Relaxed point defects in GeI2Sr3 (C2/m)

Each is one defect in a periodic cell, named by the atoms that it adds and removes. Nearby atoms may have rearranged, and its site needn't be the most stable one. Unless it was free, the lattice is the bulk crystal's, which may come from another functional.

One Sr vacancy (Ge8I16Sr23, charge -2), relaxed in r2SCAN:
47
Lattice="6.8864 -7.1308 -7.9277 6.8864 7.1308 -7.9277 9.6179 -7.1308 7.9362" pbc="T T T"
I 16.538 -2.257 -11.907
I 12.361 0.068 -11.927
Sr 17.762 -4.511 -9.557
Sr 13.684 -2.655 -9.631
Sr 9.477 4.494 -9.565
Sr 9.932 -0.03 -9.517
Sr 9.396 -4.33 -9.343
Ge 11.194 -2.333 -8.023
I 11.004 -7.109 -7.904
Ge 15.161 -4.768 -7.909
Ge 11.017 2.398 -7.931
Ge 6.889 4.714 -7.894
Sr 7.934 -7.06 -6.325
Sr 16.225 -7.144 -6.302
Sr 12.5 -4.437 -6.31
Sr 16.676 -2.644 -6.28
Sr 12.079 -0.022 -6.314
Sr 8.411 2.575 -6.283
I 17.885 -9.333 -3.962
I 13.764 -7.156 -3.97
I 17.869 -4.928 -3.956
I 13.744 -2.222 -3.958
I 5.607 2.158 -4.031
I 9.678 -5.06 -3.918
I 5.267 -2.169 -3.83
I 9.783 0.136 -3.829
Sr 6.709 -4.482 -1.693
Sr 10.824 -2.672 -1.692
Sr 15.401 -0.05 -1.656
Sr 7.178 -0.003 -1.651
Sr 14.995 -9.792 -1.623
Sr 11.289 -7.12 -1.626
Sr 14.994 -4.505 -1.623
Ge 16.376 -11.973 -0.08
I 16.486 -7.135 -0.103
Ge 12.37 -9.505 -0.002
I 8.27 -7.116 0.014
Ge 12.379 -4.73 0.017
Ge 8.246 -2.402 -0.01
I 12.362 -0.04 0.026
Sr 13.505 -7.141 1.618
Sr 5.645 -2.651 1.646
Sr 13.951 -11.591 1.653
Sr 9.78 -4.501 1.66
Sr 13.912 -2.645 1.677
I 10.937 -7.168 3.884
I 6.894 -4.919 3.916

One Sr vacancy (Ge8I16Sr23, charge -1, atomic moments summing to 0.4 μB), relaxed in r2SCAN:
47
Lattice="6.8864 -7.1308 -7.9277 6.8864 7.1308 -7.9277 9.6179 -7.1308 7.9362" pbc="T T T"
I 16.512 -2.248 -11.896
I 12.373 0.053 -11.911
Sr 9.49 -4.466 -9.554
Sr 17.739 -4.501 -9.563
Sr 13.649 -2.662 -9.597
Sr 9.484 4.486 -9.571
Sr 9.889 -0.017 -9.538
Ge 11.101 -2.396 -8.033
I 11.017 -7.132 -7.915
I 19.271 -7.129 -7.903
Ge 15.131 -4.758 -7.897
I 15.134 -0.001 -7.921
Ge 11.01 2.377 -7.931
Ge 6.893 4.753 -7.897
Sr 8.002 -7.094 -6.273
Sr 16.219 -7.143 -6.305
Sr 12.485 -4.482 -6.275
Sr 16.674 -2.646 -6.276
Sr 12.06 -0.027 -6.31
Sr 8.41 2.589 -6.28
I 17.882 -9.335 -3.968
I 13.761 -7.168 -3.966
I 17.873 -4.927 -3.965
I 13.751 -2.205 -3.963
I 5.56 2.181 -3.996
I 9.689 -5.054 -3.926
I 5.276 -2.17 -3.84
I 9.777 0.129 -3.837
Sr 14.994 -9.741 -1.652
Sr 6.709 -4.48 -1.693
Sr 10.82 -2.667 -1.694
Sr 7.183 -0.009 -1.653
Sr 11.288 -7.12 -1.625
Sr 14.984 -4.489 -1.627
Sr 15.416 -0.023 -1.628
Ge 16.486 -11.943 -0.082
I 16.472 -7.116 -0.09
Ge 12.389 -9.517 0.003
Ge 12.378 -4.727 0.015
Ge 8.242 -2.398 -0.008
Sr 13.5 -7.128 1.624
Sr 9.774 -4.495 1.649
Sr 5.649 -2.661 1.649
Sr 13.949 -11.575 1.678
Sr 13.901 -2.635 1.673
I 10.96 -7.121 3.93
I 6.907 -4.921 3.952

One interstitial I atom (Ge8I17Sr24, charge +1), loosely relaxed in r2SCAN:
49
Lattice="6.8864 -7.1308 -7.9277 6.8864 7.1308 -7.9277 9.6179 -7.1308 7.9362" pbc="T T T"
I 16.561 -2.204 -11.851
I 12.347 0.008 -11.829
Sr 9.547 -4.506 -9.592
Sr 17.748 -4.536 -9.633
Sr 13.695 -2.634 -9.643
Sr 9.452 4.56 -9.607
Sr 9.862 0.021 -9.492
Ge 15.205 -4.759 -7.995
Ge 11.125 -2.411 -7.967
I 11.009 -7.075 -7.865
I 19.265 -7.087 -7.933
Ge 6.91 -5.111 -7.869
Ge 10.956 2.445 -7.896
I 6.578 -2.336 -7.372
Sr 12.715 -4.525 -6.357
Sr 16.713 -2.616 -6.353
Sr 12.113 0.061 -6.38
Sr 16.239 -7.101 -6.285
Sr 8.401 2.833 -6.271
Sr 8.069 -7.205 -6.041
Sr 9.103 -2.801 -5.853
I 13.765 -2.077 -4.151
I 17.97 -4.858 -4.074
I 13.676 -7.027 -4.022
I 5.567 2.232 -4.022
I 9.719 -0.086 -3.912
I 17.782 -9.329 -3.832
I 9.593 -5.107 -3.706
I 5.272 -2.162 -3.746
Sr 14.68 -9.716 -2.087
Sr 14.774 -4.109 -1.776
Sr 15.298 0.038 -1.844
Sr 11.302 -7.062 -1.565
Sr 6.656 -4.446 -1.603
Sr 7.159 -0.012 -1.634
Sr 10.783 -2.583 -1.544
I 16.511 -6.238 -0.37
Ge 12.354 -9.511 -0.138
I 8.255 -7.098 -0.005
Ge 16.468 -2.069 -0.022
Ge 12.387 -4.655 0.053
Ge 8.216 -2.366 0.067
Sr 13.668 -7.125 1.474
Sr 5.599 -2.583 1.644
Sr 13.849 -11.577 1.661
Sr 9.79 -4.48 1.689
Sr 13.882 -2.52 1.706
I 11.025 -7.066 3.883
I 6.784 -4.988 3.863

One interstitial I atom (Ge8I17Sr24, charge -1), relaxed in r2SCAN:
49
Lattice="6.8864 -7.1308 -7.9277 6.8864 7.1308 -7.9277 9.6179 -7.1308 7.9362" pbc="T T T"
I 16.555 -2.256 -11.758
I 12.331 -0.05 -11.843
Sr 9.463 -4.451 -9.456
Sr 17.685 -4.538 -9.496
Sr 13.637 -2.641 -9.475
Sr 9.908 -0.052 -9.461
Sr 9.484 4.361 -9.495
I 15.122 -0.049 -7.981
I 19.22 -7.172 -7.859
Ge 6.875 -4.801 -7.895
Ge 11.05 2.307 -7.854
Ge 6.898 4.715 -7.921
Ge 15.082 -4.807 -7.842
Ge 11.046 -2.399 -7.831
I 6.859 -0.042 -7.779
I 11.111 -7.168 -7.081
Sr 7.929 -7.178 -6.228
Sr 16.182 -7.174 -6.228
Sr 8.454 -2.728 -6.209
Sr 16.637 -2.737 -6.242
Sr 12.099 -0.038 -6.173
Sr 8.468 2.643 -6.228
Sr 12.56 -4.442 -6.112
I 5.934 -2.7 -4.082
I 5.954 2.613 -4.103
I 17.879 -9.365 -3.881
I 17.884 -4.999 -3.894
I 9.634 -4.978 -3.816
I 13.571 -2.254 -3.762
I 9.579 -0.038 -3.847
I 13.906 -7.181 -3.732
I 3.808 -0.026 -2.818
Sr 11.309 -7.173 -1.551
Sr 14.974 -4.547 -1.563
Sr 10.801 -2.67 -1.582
Sr 15.38 -0.038 -1.564
Sr 14.963 -9.802 -1.548
Sr 6.766 -4.58 -1.547
Sr 6.97 -0.039 -1.511
Ge 12.361 -9.573 0.101
Ge 12.37 -4.764 0.079
Ge 8.202 -2.401 0.075
Sr 13.897 -11.708 1.698
Sr 9.762 -4.464 1.67
Sr 13.917 -2.638 1.677
Sr 13.35 -7.163 1.768
Sr 5.678 -2.778 1.794
I 10.116 -7.156 3.521
I 6.664 -4.955 4.169

One interstitial Ge atom (Ge9I16Sr24, charge +2), relaxed in r2SCAN:
49
Lattice="6.8864 -7.1308 -7.9277 6.8864 7.1308 -7.9277 9.6179 -7.1308 7.9362" pbc="T T T"
I 12.417 0.088 -11.882
I 16.345 -2.13 -11.467
Sr 9.483 -4.369 -9.596
Sr 9.868 -0.024 -9.64
Sr 17.732 -4.462 -9.515
Sr 13.636 -2.591 -9.52
Ge 6.922 -4.773 -7.913
Ge 15.128 -4.745 -7.868
Ge 11.009 -2.243 -7.907
Ge 10.798 2.545 -7.92
Ge 7.145 4.608 -7.933
Ge 9.534 4.534 -7.127
Sr 16.23 -7.13 -6.29
Sr 12.523 -4.446 -6.266
Sr 8.435 -2.663 -6.258
Sr 16.63 -2.627 -6.251
Sr 12.113 0.08 -6.264
Sr 8.174 -7.092 -6.241
Sr 8.114 2.11 -6.036
I 17.948 -9.297 -4.001
I 17.817 -5.013 -3.987
I 5.584 -2.214 -3.974
I 13.754 -7.153 -3.926
I 9.69 -4.894 -3.939
I 13.807 -2.168 -3.906
I 9.675 -0.051 -3.945
I 5.483 2.234 -3.95
Sr 2.637 -2.575 -2.252
Sr 14.97 -4.598 -1.733
Sr 14.917 -9.853 -1.642
Sr 11.296 -7.133 -1.559
Sr 6.757 -4.448 -1.604
Sr 10.892 -2.645 -1.627
Sr 7.234 0.026 -1.611
Sr 15.472 0.011 -1.566
I 4.233 0.24 -0.334
I 16.455 -7.246 -0.102
Ge 12.479 -4.698 0.046
Ge 8.261 -2.396 0.014
I 12.441 -0.024 0.018
Ge 12.388 -9.519 0.096
I 8.226 -7.046 0.089
Sr 13.94 -11.653 1.671
Sr 13.47 -7.138 1.66
Sr 9.81 -4.45 1.686
Sr 13.959 -2.603 1.698
Sr 5.645 -2.452 1.689
I 10.941 -7.086 3.953
I 6.824 -4.908 3.952

One interstitial Ge atom (Ge9I16Sr24, charge +4), loosely relaxed in r2SCAN:
49
Lattice="6.8864 -7.1308 -7.9277 6.8864 7.1308 -7.9277 9.6179 -7.1308 7.9362" pbc="T T T"
I 16.626 -2.14 -11.837
I 12.55 -0.037 -11.817
Sr 17.725 -4.608 -9.672
Sr 9.664 -4.404 -9.633
Sr 13.672 -2.562 -9.589
Sr 9.999 0.079 -9.526
Ge 11.059 2.468 -7.959
I 19.32 -7.096 -7.886
I 11.014 -7.012 -7.921
Ge 15.215 -4.622 -7.915
Ge 11.026 -2.342 -7.92
Ge 6.95 4.925 -7.945
Sr 16.269 -7.045 -6.328
Sr 12.535 -4.418 -6.253
Sr 12.143 0.088 -6.301
Sr 8.475 2.742 -6.294
Sr 8.065 -7.114 -6.237
Sr 8.452 -2.41 -6.241
Sr 16.468 -2.551 -6.093
Sr 20.538 -4.892 -5.647
I 18.251 -9.252 -4.104
I 13.709 -6.964 -4.009
I 9.616 -4.841 -4.016
I 9.653 0.059 -3.963
I 5.582 2.24 -3.957
I 17.744 -4.881 -3.862
I 5.502 -2.201 -3.938
I 13.731 -2.115 -3.942
Sr 15.397 -9.401 -2.568
Sr 11.285 -7.009 -1.65
Sr 2.674 -2.517 -1.665
Sr 15.34 0.014 -1.697
Sr 6.799 -4.416 -1.63
Sr 15.022 -4.381 -1.646
Sr 10.883 -2.614 -1.642
Sr 7.193 0.044 -1.612
Ge 16.355 -11.671 -0.053
I 16.583 -7 -0.124
I 8.321 -7.099 0.018
Ge 12.448 -4.766 -0.006
Ge 14.555 -10.184 0.123
Ge 8.31 -2.317 0.07
Ge 12.299 -9.672 0.185
Sr 9.845 -4.486 1.633
Sr 5.669 -2.568 1.65
Sr 14.006 -2.637 1.639
Sr 13.625 -7.038 1.682
I 11.028 -7.028 3.975
I 6.885 -4.85 3.983

One interstitial Ge atom (Ge9I16Sr24, charge -2), relaxed in r2SCAN:
49
Lattice="6.8864 -7.1308 -7.9277 6.8864 7.1308 -7.9277 9.6179 -7.1308 7.9362" pbc="T T T"
I 16.512 -2.207 -11.869
I 12.446 -0.064 -11.938
Sr 9.501 -4.477 -9.722
Sr 13.663 -2.67 -9.574
Sr 9.998 -0.041 -9.572
Sr 17.749 -4.488 -9.521
I 11.061 -7.024 -7.955
Ge 11.061 -2.46 -7.954
I 15.06 -0.019 -7.973
Ge 7.121 4.771 -7.955
Ge 15.186 -4.736 -7.854
I 7.06 -0.028 -7.909
Ge 11.065 2.332 -7.943
Sr 16.226 -7.185 -6.294
Sr 8.033 -7.096 -6.326
Sr 8.461 -2.672 -6.321
Sr 16.754 -2.529 -6.276
Sr 12.114 -0.049 -6.32
Sr 8.484 2.62 -6.293
Sr 12.609 -4.478 -6.188
I 13.633 -7.284 -4.136
I 18.248 -4.93 -4.129
I 14.021 -2.08 -4.111
I 5.616 -2.212 -4.012
I 9.657 -0.061 -3.963
I 5.65 2.191 -4.032
I 9.604 -4.919 -3.914
I 17.68 -9.18 -3.808
Sr 15.696 -4.409 -2.034
Sr 14.974 -9.666 -1.661
Sr 6.758 -4.5 -1.66
Sr 2.81 -2.578 -1.655
Sr 15.504 -0.062 -1.642
Sr 7.218 0.032 -1.625
Sr 11.288 -7.077 -1.508
Sr 10.883 -2.874 -1.38
Ge 13.239 -4.871 -0.843
Ge 16.552 -11.873 -0.095
Ge 12.426 -9.545 -0.001
Ge 8.129 -2.365 0.017
I 12.428 -0.1 -0.006
Ge 11.636 -4.864 0.92
Sr 14.001 -2.862 1.408
Sr 13.579 -7.098 1.534
Sr 13.991 -11.624 1.582
Sr 5.535 -2.572 1.626
Sr 9.137 -4.419 2.043
I 11.184 -7.325 4.115
I 6.58 -4.94 4.113

One interstitial Ge atom (Ge9I16Sr24, charge -4), relaxed in r2SCAN:
49
Lattice="6.8864 -7.1308 -7.9277 6.8864 7.1308 -7.9277 9.6179 -7.1308 7.9362" pbc="T T T"
I 12.402 0.017 -11.929
I 15.938 -2.691 -11.658
Sr 17.68 -4.49 -9.564
Sr 9.448 -4.39 -9.643
Sr 9.904 -0.007 -9.568
Sr 9.466 4.397 -9.637
Sr 13.532 -2.73 -9.484
Ge 6.931 -4.764 -7.932
Ge 10.944 -2.367 -7.899
Ge 10.959 2.35 -7.916
Ge 6.947 4.772 -7.926
Ge 15.131 -4.761 -7.846
I 6.873 0.016 -7.688
Sr 16.188 -7.139 -6.27
Sr 8.351 -2.603 -6.294
Sr 16.647 -2.637 -6.296
Sr 12.099 -0.009 -6.313
Sr 8.377 2.621 -6.288
Sr 8.452 -7.125 -6.227
Sr 12.412 -4.678 -6.223
Ge 11.34 -7.171 -4.937
I 18.141 -9.368 -4.104
I 18.14 -4.886 -4.101
I 5.416 -2.192 -4.021
I 13.762 -2.157 -3.961
I 5.405 2.199 -4.032
I 9.665 0.007 -3.92
I 9.106 -4.424 -3.761
I 14.818 -7.12 -3.359
Sr 11.415 -7.129 -1.93
Sr 14.92 -9.863 -1.618
Sr 6.669 -4.427 -1.582
Sr 14.946 -4.398 -1.605
Sr 10.812 -2.627 -1.635
Sr 7.191 -0.006 -1.576
Sr 15.479 -0.001 -1.566
I 4.012 0.012 -0.866
Ge 12.36 -9.547 0.006
I 8.258 -7.139 -0.047
Ge 12.37 -4.708 0
I 12.388 0.003 -0.002
Ge 8.256 -2.388 0.068
Sr 13.944 -11.629 1.643
Sr 13.385 -7.128 1.582
Sr 9.769 -4.507 1.623
Sr 13.953 -2.625 1.642
Sr 5.555 -2.499 1.694
I 10.815 -7.138 3.805
I 6.876 -4.999 3.958

One interstitial Ge atom (Ge9I16Sr24, charge +1, atomic moments summing to 0.4 μB), relaxed in r2SCAN:
49
Lattice="6.8864 -7.1308 -7.9277 6.8864 7.1308 -7.9277 9.6179 -7.1308 7.9362" pbc="T T T"
I 12.418 0.061 -11.905
I 16.35 -2.047 -11.427
Sr 9.479 -4.375 -9.601
Sr 9.875 -0.014 -9.637
Sr 17.731 -4.439 -9.521
Sr 13.638 -2.592 -9.513
I 11.14 -6.823 -8.213
Ge 6.925 -4.787 -7.914
Ge 15.151 -4.735 -7.864
Ge 11.01 -2.26 -7.919
Ge 10.81 2.47 -7.945
Ge 7.106 4.583 -7.944
Ge 9.536 4.482 -7.093
Sr 8.191 -7.141 -6.272
Sr 16.227 -7.126 -6.289
Sr 12.54 -4.427 -6.269
Sr 8.434 -2.668 -6.272
Sr 12.08 0.078 -6.264
Sr 16.651 -2.623 -6.241
Sr 8.128 2.117 -6.105
I 17.929 -9.302 -3.996
I 17.84 -5.001 -3.996
I 5.591 -2.191 -3.985
I 13.747 -7.147 -3.935
I 9.684 -4.88 -3.948
I 13.797 -2.159 -3.902
I 9.658 -0.056 -3.934
I 5.497 2.223 -3.944
Sr 2.643 -2.578 -2.151
Sr 14.979 -4.576 -1.71
Sr 14.923 -9.87 -1.641
Sr 6.728 -4.45 -1.612
Sr 10.876 -2.64 -1.62
Sr 7.229 0.043 -1.603
Sr 15.487 -0.019 -1.569
Sr 11.301 -7.118 -1.546
I 16.437 -7.267 -0.134
Ge 12.459 -4.691 0.04
Ge 8.245 -2.389 0.011
I 12.44 -0.02 0.018
Ge 12.401 -9.514 0.095
I 8.22 -7.046 0.119
Sr 13.949 -11.652 1.675
Sr 13.477 -7.128 1.653
Sr 9.802 -4.442 1.676
Sr 13.989 -2.624 1.689
Sr 5.608 -2.463 1.657
I 10.964 -7.079 3.946
I 6.809 -4.901 3.949

One interstitial Ge atom (Ge9I16Sr24, charge +3, atomic moments summing to 0.4 μB), loosely relaxed in r2SCAN:
49
Lattice="6.8864 -7.1308 -7.9277 6.8864 7.1308 -7.9277 9.6179 -7.1308 7.9362" pbc="T T T"
I 16.624 -2.124 -11.819
I 12.524 0.014 -11.827
Sr 17.72 -4.531 -9.573
Sr 9.597 -4.403 -9.614
Sr 13.636 -2.564 -9.561
Sr 9.977 0.084 -9.526
Ge 6.975 4.94 -7.971
I 19.311 -7.085 -7.895
I 10.997 -7.025 -7.91
Ge 15.168 -4.638 -7.884
Ge 10.992 -2.355 -7.908
I 7.005 0.175 -7.913
Ge 11.061 2.463 -7.945
Sr 7.999 -7.034 -6.276
Sr 16.296 -7.017 -6.303
Sr 8.408 -2.425 -6.254
Sr 12.107 0.059 -6.301
Sr 8.487 2.771 -6.28
Sr 12.498 -4.432 -6.242
Sr 16.419 -2.589 -6.025
Sr 20.675 -4.72 -5.841
I 18.394 -9.263 -4.132
I 13.759 -6.979 -3.986
I 9.603 -4.843 -3.987
I 17.839 -4.933 -3.865
I 5.575 -2.179 -3.927
I 13.711 -2.152 -3.905
I 9.654 0.039 -3.916
I 5.583 2.258 -3.933
Sr 15.463 -9.639 -2.932
Sr 15.086 -4.42 -1.652
Sr 2.69 -2.539 -1.678
Sr 15.335 0.043 -1.698
Sr 11.382 -7.121 -1.582
Sr 6.807 -4.431 -1.587
Sr 10.895 -2.631 -1.617
Sr 7.207 0.039 -1.564
Ge 14.403 -9.98 -0.269
Ge 16.235 -11.582 -0.117
I 8.331 -7.115 0.036
Ge 12.5 -4.775 -0.027
Ge 8.328 -2.336 0.159
Ge 12.195 -9.659 0.44
Sr 9.931 -4.538 1.593
Sr 14.042 -2.625 1.604
Sr 13.655 -7.031 1.715
Sr 5.642 -2.582 1.66
I 11.023 -6.982 3.983
I 6.711 -4.981 3.977

One interstitial Ge atom (Ge9I16Sr24, charge -1, atomic moments summing to 0.4 μB), relaxed in r2SCAN:
49
Lattice="6.8864 -7.1308 -7.9277 6.8864 7.1308 -7.9277 9.6179 -7.1308 7.9362" pbc="T T T"
I 16.508 -2.209 -11.874
I 12.435 -0.089 -11.939
Sr 9.505 -4.483 -9.69
Sr 13.66 -2.673 -9.571
Sr 9.999 -0.051 -9.558
Sr 17.749 -4.496 -9.531
I 15.118 -0.009 -7.951
Ge 7.083 4.743 -7.97
I 11.047 -7.037 -7.949
Ge 15.184 -4.746 -7.87
Ge 11.066 -2.455 -7.945
I 7.044 -0.027 -7.9
Ge 11.059 2.334 -7.931
Sr 16.238 -7.189 -6.308
Sr 8.026 -7.109 -6.328
Sr 8.466 -2.675 -6.306
Sr 16.738 -2.578 -6.273
Sr 12.116 -0.056 -6.309
Sr 8.483 2.611 -6.284
Sr 12.614 -4.482 -6.194
I 13.667 -7.263 -4.115
I 18.244 -4.961 -4.129
I 14.018 -2.083 -4.108
I 5.607 -2.213 -4.014
I 5.638 2.189 -4.039
I 9.62 -4.93 -3.909
I 9.676 -0.087 -3.94
I 17.695 -9.222 -3.815
Sr 15.709 -4.442 -2.036
Sr 6.742 -4.505 -1.659
Sr 2.81 -2.584 -1.659
Sr 15.5 -0.053 -1.652
Sr 14.985 -9.678 -1.647
Sr 11.3 -7.139 -1.584
Sr 7.203 0.021 -1.631
Sr 10.852 -2.802 -1.428
Ge 13.198 -4.876 -0.866
Ge 16.55 -11.881 -0.075
Ge 12.418 -9.527 -0.003
Ge 8.126 -2.373 0.01
I 12.431 -0.08 -0.01
Ge 11.692 -4.718 0.916
Sr 13.548 -7.091 1.542
Sr 14.031 -2.758 1.473
Sr 13.988 -11.616 1.59
Sr 5.529 -2.565 1.627
Sr 9.139 -4.413 2.034
I 11.165 -7.315 4.087
I 6.602 -4.926 4.109

One interstitial Ge atom (Ge9I16Sr24, charge -3, atomic moments summing to 0.4 μB), relaxed in r2SCAN:
49
Lattice="6.8864 -7.1308 -7.9277 6.8864 7.1308 -7.9277 9.6179 -7.1308 7.9362" pbc="T T T"
I 12.415 0.019 -11.924
I 16.009 -2.559 -11.656
Sr 9.42 -4.372 -9.672
Sr 17.671 -4.481 -9.553
Sr 9.912 -0.015 -9.565
Sr 9.475 4.391 -9.619
Sr 13.537 -2.73 -9.5
I 15.141 -0.014 -7.97
I 19.282 -7.116 -7.926
Ge 15.093 -4.793 -7.859
Ge 6.918 -4.746 -7.944
Ge 10.953 -2.394 -7.904
Ge 10.974 2.33 -7.917
Ge 6.958 4.796 -7.91
I 6.884 0.039 -7.719
Sr 8.389 -7.086 -6.268
Sr 16.215 -7.143 -6.273
Sr 12.327 -4.785 -6.286
Sr 16.617 -2.66 -6.282
Sr 8.345 -2.587 -6.311
Sr 12.108 -0.039 -6.306
Sr 8.402 2.656 -6.264
Ge 11.281 -7.314 -4.893
I 18.107 -9.334 -4.104
I 18.12 -4.892 -4.082
I 5.436 -2.197 -4.024
I 13.737 -2.219 -3.963
I 5.487 2.214 -4.046
I 9.68 0.034 -3.928
I 9.147 -4.374 -3.766
I 14.715 -7.064 -3.403
Sr 11.41 -7.132 -1.84
Sr 14.912 -9.828 -1.618
Sr 6.677 -4.439 -1.599
Sr 14.983 -4.393 -1.57
Sr 10.839 -2.604 -1.613
Sr 7.201 -0.033 -1.625
Sr 15.468 0.002 -1.581
I 4.017 0.044 -0.89
Ge 12.346 -9.546 0.029
Ge 12.382 -4.706 0.011
Ge 8.262 -2.384 0.061
Sr 13.938 -11.628 1.649
Sr 13.396 -7.128 1.609
Sr 9.772 -4.506 1.63
Sr 5.611 -2.61 1.69
Sr 13.962 -2.612 1.654
I 10.809 -7.13 3.807
I 6.876 -5.002 3.973

One interstitial Sr atom (Ge8I16Sr25, charge +2), relaxed in r2SCAN:
49
Lattice="6.8864 -7.1308 -7.9277 6.8864 7.1308 -7.9277 9.6179 -7.1308 7.9362" pbc="T T T"
I 12.257 0.142 -11.844
I 16.224 -2.12 -11.408
Sr 9.489 4.435 -9.906
Sr 9.377 -4.345 -9.621
Sr 17.68 -4.524 -9.532
Sr 13.53 -2.688 -9.501
Sr 9.924 0.015 -9.515
Ge 15.094 -4.791 -7.879
Ge 10.955 -2.334 -7.873
Ge 10.984 2.525 -7.771
Ge 7.116 4.779 -7.785
Sr 16.296 -7.145 -6.329
Sr 12.504 -4.509 -6.253
Sr 8.358 -2.589 -6.265
Sr 16.593 -2.625 -6.289
Sr 12.103 -0.01 -6.251
Sr 8.117 2.149 -6.278
Sr 7.683 -6.718 -6.191
I 13.658 -7.257 -4.08
I 17.93 -9.289 -4.023
I 17.815 -4.987 -3.971
I 9.642 -4.931 -3.994
I 5.506 -2.235 -3.964
I 9.611 -0.053 -3.973
I 5.507 2.154 -3.975
I 13.822 -2.212 -3.948
Sr 14.809 -9.781 -1.748
Sr 15.066 -4.425 -1.671
Sr 11.028 -2.655 -1.731
Sr 11.295 -7.082 -1.612
Sr 6.753 -4.481 -1.635
Sr 7.219 -0.053 -1.607
Sr 15.496 -0.005 -1.583
I 4.116 0.213 -0.362
I 16.412 -7.242 -0.24
Ge 16.394 -11.739 -0.058
Ge 8.471 -2.45 -0.093
Ge 12.296 -9.49 -0.008
I 8.222 -7.085 0.043
Ge 12.555 -4.729 -0.026
I 12.45 -0.014 -0.012
Sr 2.985 -2.112 1.388
Sr 13.797 -11.558 1.619
Sr 13.477 -7.168 1.615
Sr 9.993 -4.54 1.615
Sr 13.978 -2.634 1.695
Sr 6.282 -2.874 1.782
I 11.012 -7.152 3.962
I 6.99 -5.14 4.02

I in place of one Sr atom (Ge8I17Sr23, charge +1), relaxed in r2SCAN:
48
Lattice="6.8864 -7.1308 -7.9277 6.8864 7.1308 -7.9277 9.6179 -7.1308 7.9362" pbc="T T T"
I 16.496 -2.276 -11.871
I 12.378 0.038 -11.895
Sr 9.549 -4.588 -9.775
Sr 17.744 -4.507 -9.558
Sr 13.701 -2.703 -9.626
Sr 9.861 0.083 -9.587
Sr 9.496 4.488 -9.565
Ge 11.125 -2.462 -8.082
I 10.985 -7.086 -7.911
I 19.322 -7.095 -7.892
Ge 15.103 -4.744 -7.884
I 15.073 -0.034 -7.916
Ge 11.017 2.368 -7.919
Ge 6.889 4.771 -7.892
I 8.685 -3.088 -6.859
Sr 16.23 -7.133 -6.291
Sr 16.663 -2.63 -6.263
Sr 8.407 2.594 -6.275
Sr 8.025 -7.152 -6.237
Sr 12.529 -4.57 -6.206
Sr 12.077 0.057 -6.244
I 13.744 -7.138 -3.968
I 17.893 -4.913 -3.976
I 13.722 -2.181 -3.981
I 5.519 2.203 -3.96
I 17.879 -9.327 -3.898
I 9.747 0.135 -3.852
I 9.675 -5.157 -3.777
I 5.297 -2.168 -3.843
Sr 14.929 -9.63 -1.701
Sr 6.735 -4.468 -1.68
Sr 10.813 -2.664 -1.666
Sr 7.177 -0.026 -1.651
Sr 11.283 -7.128 -1.58
Sr 14.937 -4.448 -1.642
Sr 15.441 -0.069 -1.629
Ge 16.516 -11.933 -0.161
I 16.449 -7.018 -0.146
Ge 12.401 -9.531 0.022
Ge 12.367 -4.727 0.043
Ge 8.239 -2.375 0.02
Sr 13.512 -7.115 1.637
Sr 13.888 -11.54 1.735
Sr 9.761 -4.484 1.666
Sr 5.652 -2.649 1.67
Sr 13.887 -2.624 1.682
I 10.978 -7.106 3.959
I 6.917 -4.918 3.995

I in place of one Sr atom (Ge8I17Sr23, charge -1), relaxed in r2SCAN:
48
Lattice="6.8864 -7.1308 -7.9277 6.8864 7.1308 -7.9277 9.6179 -7.1308 7.9362" pbc="T T T"
I 16.602 -2.284 -11.851
I 12.299 0.003 -11.819
Sr 13.627 -2.625 -9.583
Sr 9.493 -4.523 -9.482
Sr 17.746 -4.461 -9.537
Sr 9.907 0.002 -9.528
Sr 9.495 4.527 -9.481
I 19.336 -7.132 -7.874
Ge 15.159 -4.736 -7.887
Ge 11.042 -2.383 -7.904
Ge 11.044 2.387 -7.904
I 7.562 -7.158 -7.144
Sr 16.248 -7.129 -6.268
Sr 12.519 -4.513 -6.27
Sr 12.132 0.001 -6.305
Sr 8.458 -2.601 -6.225
Sr 16.676 -2.649 -6.227
Sr 8.463 2.591 -6.219
I 17.89 -9.338 -3.943
I 13.744 -7.133 -3.945
I 17.894 -4.921 -3.943
I 9.71 -4.849 -3.917
I 5.561 -2.187 -3.946
I 13.764 -2.174 -3.949
I 9.715 -0.004 -3.921
I 5.556 2.191 -3.949
Sr 14.883 -9.69 -1.721
Sr 14.879 -4.577 -1.724
Sr 6.744 -4.503 -1.656
Sr 15.363 0.002 -1.671
Sr 11.247 -7.132 -1.6
Sr 10.861 -2.668 -1.61
Sr 7.253 0.003 -1.616
Ge 16.432 -11.535 -0.065
Ge 16.434 -2.744 -0.065
I 4.336 0.002 -0.141
I 8.261 -7.13 0.038
I 16.497 -7.13 -0.005
Ge 8.273 -2.391 0.04
Ge 12.361 -9.495 0.055
Ge 12.361 -4.767 0.054
Sr 13.502 -7.131 1.647
Sr 13.936 -11.598 1.701
Sr 9.789 -4.479 1.699
Sr 13.935 -2.664 1.698
Sr 5.635 -2.612 1.658
I 6.883 -4.95 3.974
I 11.043 -7.14 4.072
